Relaxed surfaces of SbBi3S6 (Pmc21)

Miller indices refer to the conventional cell with roughly a = 4.0 Å, b = 11.1 Å, c = 11.4 Å. A slab's termination, or an adsorbate's site, needn't be the most stable one. Unless it was free, the lattice is the bulk crystal's, which may come from another functional.

A (001) slab (6 Bi, 12 S and 2 Sb atoms), relaxed in r2SCAN+D4 with the first 6 atoms held:
20
Lattice="3.9465 0 0 0 11.1125 0 0 0 25.0977" pbc="T T F"
S 1.973 9.027 11.077
Bi 1.973 2.441 11.497
S 0 0.614 12.114
S 1.973 6.225 12.984
Bi 0 8.02 13.634
S 0 3.373 14.016
S 1.973 4.864 7.172
Bi 0 3.223 7.954
S 0 7.839 8.074
S 1.973 1.294 9.165
Bi 1.973 6.63 9.263
Sb 0 10.368 10.011
S 0 4.211 10.295
S 1.973 9.811 14.832
Bi 1.973 4.75 15.147
Sb 0 1.022 15.895
S 0 6.904 16.012
S 1.973 2.21 17
Bi 1.973 8.828 17.152
S 0 10.524 17.925

A (130) slab (24 Bi, 48 S and 8 Sb atoms), relaxed in r2SCAN+D4:
80
Lattice="11.5071 0 0 0 16.2377 0 0 0 23.8114" pbc="T T F"
S 3.16 14.399 7.293
S 2.535 6.225 7.38
S 10.488 0.679 7.53
S 0.513 11.5 7.492
Bi 3.945 0.636 7.55
S 5.274 3.409 7.556
Bi 1.803 8.712 7.578
Bi 11.357 14.427 7.579
Sb 6.044 6.365 7.691
S 6.854 8.785 7.725
S 10.907 8.095 8.163
S 6.348 16.221 8.15
S 8.23 5.406 8.316
S 9.027 13.49 8.295
S 1.65 3.021 8.39
S 4.117 10.979 8.357
Bi 5.218 13.257 8.425
Sb 0.57 5.194 8.467
Bi 9.868 10.555 8.518
Bi 7.423 2.451 8.561
Bi 11.358 1.312 9.829
Sb 5.941 9.423 9.901
Bi 3.929 3.568 9.997
Bi 1.853 11.67 9.987
S 3.386 0.92 10.088
S 5.27 6.312 10.064
S 2.322 9.015 10.144
S 0.515 14.448 10.109
S 10.1 3.579 10.374
S 7.111 11.636 10.408
S 1.396 5.834 10.781
Bi 9.547 13.801 10.827
S 4.324 13.861 10.787
S 6.43 2.841 10.92
Bi 7.749 5.711 10.886
S 10.844 10.98 10.865
S 9.062 0.157 10.991
S 8.122 8.324 11.025
Sb 0.169 8.055 11.166
Bi 5.654 16.139 11.175
Bi 11.407 4.004 12.637
Sb 5.923 12.088 12.646
S 3.309 3.748 12.82
S 2.369 11.819 12.786
S 0.677 1.065 12.892
S 5.091 9.163 12.946
Bi 1.995 14.432 12.926
Bi 3.794 6.342 12.985
S 10.077 6.282 13.025
S 7.15 14.309 13.031
S 4.347 0.326 13.437
S 1.358 8.507 13.403
S 9.139 2.985 13.723
S 6.269 5.695 13.702
S 8.076 11.128 13.667
S 11.024 13.831 13.748
Bi 9.683 0.337 13.815
Bi 7.607 8.473 13.824
Sb 0.188 10.72 13.91
Bi 5.604 2.593 13.982
Bi 1.669 1.454 15.251
Bi 4.115 9.587 15.294
Sb 6.323 14.949 15.345
S 7.403 0.884 15.422
Bi 10.972 6.886 15.386
S 3.274 6.653 15.516
S 9.871 9.164 15.455
S 2.476 14.737 15.495
S 5.153 12.047 15.648
S 0.595 3.921 15.661
S 1.101 11.358 16.086
Sb 0.29 13.778 16.12
Bi 5.603 5.716 16.232
Bi 7.556 11.431 16.234
S 11.028 0.496 16.256
S 4.734 3.227 16.282
Bi 9.698 3.27 16.261
S 6.266 8.643 16.319
S 8.289 13.918 16.432
S 8.913 5.744 16.518

A (011) slab (12 Bi, 24 S and 4 Sb atoms), relaxed in r2SCAN+D4 with the first 22 atoms held:
40
Lattice="3.9465 0 0 0 15.9969 0 0 0 31.477" pbc="T T F"
S 1.973 8.738 11.599
S 0 2.257 11.918
S 1.973 14.894 12.45
Bi 1.973 3.97 12.804
S 0 6.09 13.191
Bi 1.973 12.436 13.289
Bi 1.973 8.22 14.22
S 0 9.978 14.368
Sb 0 15.742 14.578
S 0 13.262 15.032
S 0 2.805 15.224
S 1.973 15.883 16.253
S 1.973 5.529 16.559
Bi 1.973 2.892 16.985
S 1.973 8.847 17.249
Sb 0 10.516 17.449
Bi 0 6.308 18.301
S 1.973 12.614 18.371
Bi 0 14.744 18.754
S 0 3.846 19.15
S 1.973 0.461 19.593
S 0 9.976 19.912
S 0 9.325 8.295
S 1.973 13.393 8.529
S 1.973 1.052 9.117
Bi 1.973 10.671 9.4
Sb 0 2.624 9.47
Bi 0 14.318 10.119
S 1.973 4.925 10.367
Bi 0 7.008 10.728
S 0 12 11.297
S 1.973 6.696 20.341
Bi 1.973 11.696 20.737
S 0 13.784 21.195
Bi 1.973 4.342 21.33
Bi 1.973 0.07 22.154
S 0 1.721 22.561
Sb 0 7.653 22.628
S 0 5.182 23.049
S 1.973 8.127 24.131

A (111) slab (18 Bi, 36 S and 6 Sb atoms), relaxed in r2SCAN+D4 with the first 20 atoms held:
60
Lattice="11.7925 0 0 1.3208 12.0931 0 0 0 24.5823" pbc="T T F"
S 5.973 2.185 10.769
S 11.072 3.113 10.771
Sb 11.209 10.044 10.862
S 8.572 0.091 11.062
S 1.857 8.109 11.147
S 2.624 0.924 11.312
S 8.551 8.864 11.689
Bi 12.112 5.237 11.846
Sb 8.413 3.586 12.133
Bi 7.511 11.214 12.06
Bi 4.062 2.854 12.473
Bi 6.236 7.267 12.51
Bi 0.273 1.156 12.71
S 5.2 9.626 12.885
S 9.73 5.44 13.223
S 11.777 10.348 13.373
S 3.885 6.261 13.508
Bi 2.448 8.505 13.696
S 1.309 3.289 13.786
S 6.525 4.159 13.814
S 12.106 4.158 7.144
S 7.361 3.054 7.383
Sb 12.73 11.055 7.608
S 10.151 1.512 7.74
S 3.943 2.14 7.659
S 2.578 9.08 7.718
S 10.49 10.147 7.903
Bi 1.355 6.177 8.418
Bi 7.841 0.556 8.453
Sb 9.985 3.908 8.496
Bi 5.522 3.891 8.881
Bi 1.846 2.244 8.999
Bi 7.605 8.51 9.269
S 6.666 10.827 9.328
S 10.995 6.505 9.721
S 5.261 7.478 9.91
Bi 3.649 9.655 9.981
S 1.331 11.503 10.046
S 2.537 4.52 10.136
S 7.662 5.27 10.534
S 4.621 1.107 14.236
S 9.845 1.854 14.41
S 12.303 6.956 14.556
Sb 10.089 8.891 14.608
S 8.513 10.982 14.639
S 2.665 11.958 14.886
S 7.037 7.646 15.271
Bi 6.161 9.983 15.314
Bi 10.552 4.092 15.569
Sb 6.903 2.577 15.717
Bi 2.53 2.355 16.031
Bi 4.613 5.955 16.084
Bi 10.955 0.253 16.2
S 3.369 8.411 16.604
S 10.965 9.422 16.787
S 8.401 4.226 16.888
S 2.331 4.939 16.927
Bi 1.072 7.366 17.037
S 5.077 3.338 17.104
S 11.984 2.237 17.447

A (101) slab (18 Bi, 36 S and 6 Sb atoms), relaxed in r2SCAN+D4 with the first 24 atoms held:
60
Lattice="11.1125 0 0 0 12.165 0 0 0 26.5724" pbc="T T F"
S 9.775 9.74 11.25
Bi 4.7 10.001 11.34
Sb 10.33 4.479 11.532
S 4.193 4.692 11.605
S 2.086 11.566 11.876
Bi 8.671 11.963 12.013
S 0.614 6.464 12.213
S 4.887 1.204 12.495
Bi 8.02 7.901 12.706
S 3.373 8.263 12.83
S 1.338 3.017 13.117
Bi 6.413 3.279 13.206
Sb 0.783 9.921 13.398
S 6.92 10.134 13.471
S 9.027 4.843 13.743
Bi 2.441 5.24 13.879
S 10.498 11.906 14.079
S 6.225 6.646 14.361
Bi 3.093 1.179 14.572
S 7.74 1.54 14.696
S 9.775 8.459 14.983
Bi 4.7 8.721 15.073
Sb 10.33 3.198 15.265
S 4.193 3.411 15.338
S 9.832 10.961 7.446
S 8.38 3.964 7.561
Sb 9.923 5.787 8.063
Bi 8.765 0.876 8.465
S 4.906 2.49 8.678
S 0.901 4.733 8.925
S 0.457 8.422 8.945
Bi 8.44 9.368 9.042
S 3.556 9.5 9.076
Bi 6.438 4.402 9.403
Sb 1.413 10.679 9.431
S 7.013 11.45 9.676
Bi 2.139 6.802 10.072
S 8.929 6.195 10.276
S 10.441 0.997 10.375
S 6.28 8.032 10.611
Bi 3.31 2.461 10.74
S 7.728 2.868 11.018
S 2.121 10.324 15.504
Bi 8.882 10.679 15.816
S 0.714 5.073 15.994
S 4.924 12.155 16.229
S 3.267 6.942 16.415
Bi 7.708 6.449 16.545
S 1.492 1.706 16.991
Bi 6.657 2.544 17.037
Sb 0.903 8.929 17.226
S 9.009 3.782 17.297
Bi 2.838 3.857 17.532
S 6.484 8.64 17.56
S 5.984 5.017 17.854
S 10.542 10.758 17.873
Bi 3.284 0.179 18.191
Bi 4.433 7.459 18.604
S 2.635 9.361 18.995
S 4.435 2.287 19.1

A (131) slab (30 Bi, 60 S and 10 Sb atoms), relaxed in r2SCAN+D4 with the first 37 atoms held:
100
Lattice="12.165 0 0 -3.8409 15.7769 0 0 0 27.9593" pbc="T T F"
S 6.982 5.248 11.65
Bi 3.96 6.649 11.728
S 3.903 9.403 11.886
S 10.134 0.555 11.99
S 6.646 1.676 12.124
Bi 8.122 14.062 12.206
Bi 4.06 15.013 12.232
S -2.819 11.593 12.329
S -0.076 3.943 12.489
S 5.899 12.744 12.452
Bi -0.102 6.682 12.678
S 9.005 8.127 12.694
Sb 7.36 10.125 12.841
S 0.456 9.534 13.037
Sb 0.638 12.553 13.045
S 1.54 0.847 13.435
S 1.002 15.04 13.677
S 2.131 6.451 13.998
Bi 1.998 3.374 14.073
Bi 7.441 5.905 14.172
S 5.702 7.897 14.279
Bi 2.68 9.299 14.357
S 2.623 12.052 14.516
S 8.854 3.205 14.62
Bi 10.683 0.935 14.835
S 5.366 4.325 14.754
Bi 6.621 1.886 14.861
S 8.065 14.242 14.959
S -1.357 6.593 15.118
S 4.618 15.394 15.082
Bi -1.382 9.331 15.308
S 7.725 10.777 15.324
Sb 6.08 12.775 15.47
S -0.824 12.184 15.666
Sb -0.643 15.203 15.674
S 0.26 3.496 16.064
S 3.563 1.913 16.306
S -1.29 14.348 7.158
Bi 2.498 1.078 7.547
S 2.999 4.214 7.807
Sb 3.163 7.356 8.157
S 3.39 9.85 8.432
S 0.122 11.312 8.416
S 4.72 1.123 8.779
Bi 0.617 13.75 8.78
S 8.493 2.689 9.04
Bi 5.047 3.769 9.243
Bi 9.937 0.478 9.303
S 5.215 6.743 9.279
S 7.553 13.653 9.409
S 4.068 14.771 9.518
S -1.552 8.878 9.598
Bi -2.655 11.206 9.657
S 1.152 1.257 9.813
S 7.154 10.041 9.875
Bi 5.554 12.14 9.883
Bi 1.186 3.962 9.96
S 1.782 6.888 10.22
Sb 1.694 10.168 10.198
Sb 8.759 7.433 10.264
S 10.373 5.598 10.374
S -1.016 13.987 10.838
S 2.296 12.471 11.115
S 3.401 3.768 11.34
Bi 8.903 3.524 11.401
Bi 3.408 0.629 11.549
Bi 0.829 5.958 16.767
Bi 6.286 8.619 16.796
S 0.81 9.094 16.771
S 4.454 10.547 16.898
S 1.401 14.765 17.085
S 7.694 5.893 17.239
Bi 1.552 12.047 17.203
Bi 9.601 3.534 17.379
S 4.175 7.036 17.357
S 10.707 1.072 17.506
Bi 5.242 4.547 17.63
Bi -2.408 12.227 17.739
S 9.533 9.305 17.811
S 7.287 2.271 17.864
S 6.561 13.307 17.937
Sb 4.894 15.211 18.16
S -2.041 14.882 18.274
Sb 2.116 2.203 18.361
S 2.615 4.572 18.636
S -0.73 6.202 18.797
Bi -0.425 8.839 19.047
S -0.372 11.81 19.246
S 3.077 13.157 19.266
Bi 4.662 11.185 19.403
Bi 0.208 14.853 19.463
S 4.022 1.632 19.838
Bi 8.062 6.279 19.76
S 6.374 8.561 19.834
Bi 4.12 7.363 19.959
S 2.719 9.569 20.028
S 9.485 3.809 20.147
S 5.979 4.954 20.293
Sb 7.617 2.239 20.351
S 9.007 0.164 20.483

A (122) slab (24 Bi, 48 S and 8 Sb atoms), relaxed in r2SCAN+D4 with the first 26 atoms held:
80
Lattice="13.6304 0 0 4.5706 13.1842 0 0 0 27.3212" pbc="T T F"
S 9.56 3.831 11.667
Bi 1.8 0.629 11.88
S 9.008 0.252 11.988
S 12.478 1.185 12.561
Sb 6.136 0.824 12.744
S 16.472 10.76 12.846
Bi 4.253 4.635 13.343
S 11.903 8.317 13.308
S 6.826 6.029 13.444
S 6.31 11.639 13.388
S 1.647 3.789 13.523
Sb 9.698 6.973 13.536
Bi 9.907 1.991 13.693
Bi 13.867 11.049 13.661
Bi 14.034 6.135 13.822
S 3.356 7.006 13.939
S 8.559 9.2 13.854
S 3.931 1.334 14.008
S 11.809 4.711 13.989
Bi 5.927 8.393 14.034
S 7.275 2.261 14.475
Bi 17.716 12.243 14.688
S 11.293 11.865 14.796
S 14.763 12.798 15.369
Sb 8.422 12.438 15.553
S 14.187 9.189 15.655
S 3.034 0.271 7.226
Bi 0.698 0.869 8.111
S 6.724 0.538 8.507
Bi 4.365 1.588 8.96
S 11.346 1.664 9.128
S 1.384 2.631 9.758
Sb 8.189 1.903 9.937
S 5.135 12.209 10.015
S 3.997 5.277 10.847
Bi 6.711 6.29 10.834
S 9.193 7.448 10.789
Sb 12.167 8.593 10.812
Bi 16.216 12.592 10.771
S 8.582 13.026 10.811
Bi 12.12 3.282 10.91
S 14.28 9.769 10.943
S 10.926 10.72 10.921
S 5.647 8.549 11.076
S 6.241 2.834 11.247
S 14.172 6.204 11.261
Bi 8.511 9.91 11.257
Bi 2.753 7.642 11.356
S 3.981 10.136 16.187
S 9.77 6.963 16.263
Bi 1.912 3.001 16.369
S 12.945 2.258 16.467
Sb 7.681 5.614 16.517
Bi 11.379 9.861 16.46
S 6.35 7.828 16.617
Bi 7.559 0.587 16.747
S 4.671 4.525 16.662
Bi 11.746 4.717 16.653
S 6.256 13.11 16.703
S 9.51 3.361 16.799
S 14.732 5.532 16.855
Bi 3.822 7.038 16.987
S 4.915 0.787 17.247
Bi 15.247 10.986 17.259
S 8.999 10.384 17.679
S 12.503 11.357 18.214
Sb 5.967 11.249 18.424
S 7.418 5.665 18.981
Bi 12.895 1.551 19.07
S 7.017 2.031 19.095
S 2.209 2.954 19.14
Sb 5.223 4.437 19.123
S 10.431 0.849 19.232
S 17.457 11.981 19.235
Bi 9.582 12.261 19.281
Bi 9.279 3.131 19.384
Bi 14.705 5.156 19.45
S 3.93 6.627 19.519
S 12.248 4.249 19.559
S 7.203 12.514 20.152

A (113) slab (24 Bi, 48 S and 8 Sb atoms), relaxed in r2SCAN+D4 with the first 33 atoms held:
80
Lattice="11.7925 0 0 3.9623 16.0277 0 0 0 27.2181" pbc="T T F"
S 5.206 3.757 11.557
Bi 8.024 14.597 11.793
Sb 12.376 15.404 11.812
S 11.214 10.152 11.978
Bi 0.319 0.983 12.283
Bi 8.832 8.84 12.445
S 6.521 7.051 12.484
S 5.266 10.789 12.57
S 8.614 12.16 12.639
Bi 3.768 5.688 12.717
S 1.857 3.869 12.925
S 13.713 12.992 13.051
S 13.098 7.484 13.24
S 5.272 14.406 13.164
Sb 11.209 5.731 13.523
S 9.73 0.557 13.608
S 10.487 15.175 13.573
S 8.551 4.307 13.744
Bi 6.236 2.512 13.775
Bi 2.915 10.379 13.926
S 3.885 1.169 14.227
Bi 6.703 12.008 14.463
Sb 11.055 12.815 14.482
S 9.893 7.563 14.648
Bi 14.753 14.422 14.953
Bi 7.511 6.251 15.115
S 5.2 4.463 15.154
S 3.945 8.2 15.24
S 7.293 9.571 15.309
Bi 2.448 3.099 15.387
S 0.537 1.28 15.595
S 12.393 10.403 15.721
S 3.951 11.818 15.834
S 8.122 15.905 7.023
S 0.582 2.118 7.594
S 8.121 0.103 7.68
S 11.245 9.573 8.349
Bi 5.931 15.782 8.292
Bi 9.126 7.866 8.627
Bi 5.887 0.711 8.78
S 6.671 6.439 8.896
Sb 9.672 1.562 9.075
Bi 1.473 3.329 9.586
S 7.917 9.816 9.753
Bi 10.135 11.27 9.851
S 6.564 13.479 9.876
S 9.987 14.52 10.07
S 3.282 6.363 10.228
S 14.946 15.727 10.218
Bi 5.171 8.107 10.308
S 2.695 1.116 10.41
Sb 12.748 8.351 10.834
S 2.78 9.894 10.836
S 9.836 6.888 10.944
S 7.889 1.712 10.962
S 11.109 3.176 11.007
Bi 7.54 5.017 11.114
Bi 4.328 12.917 11.285
S 11.885 5.084 15.891
S 9.105 12.812 16.076
S 12.348 13.974 16.233
Sb 9.993 3.41 16.331
Bi 8.588 15.925 16.497
S 7.43 1.681 16.683
Bi 13.54 8.183 16.662
S 6.482 14.58 16.923
Bi 5.342 9.9 17.173
S 8.5 5.2 17.325
Sb 9.301 10.714 17.478
Bi 13.118 11.863 17.817
S 3.859 1.948 17.864
S 14.762 14.897 17.924
Bi 0.989 0.339 17.983
Bi 6.117 3.494 18.001
S 10.537 2.683 18.64
S 2.754 9.399 18.595
S 7.224 11.165 18.644
Sb 8.633 1.079 18.862
S 10.896 11.711 19.093
S 7.149 2.539 20.146
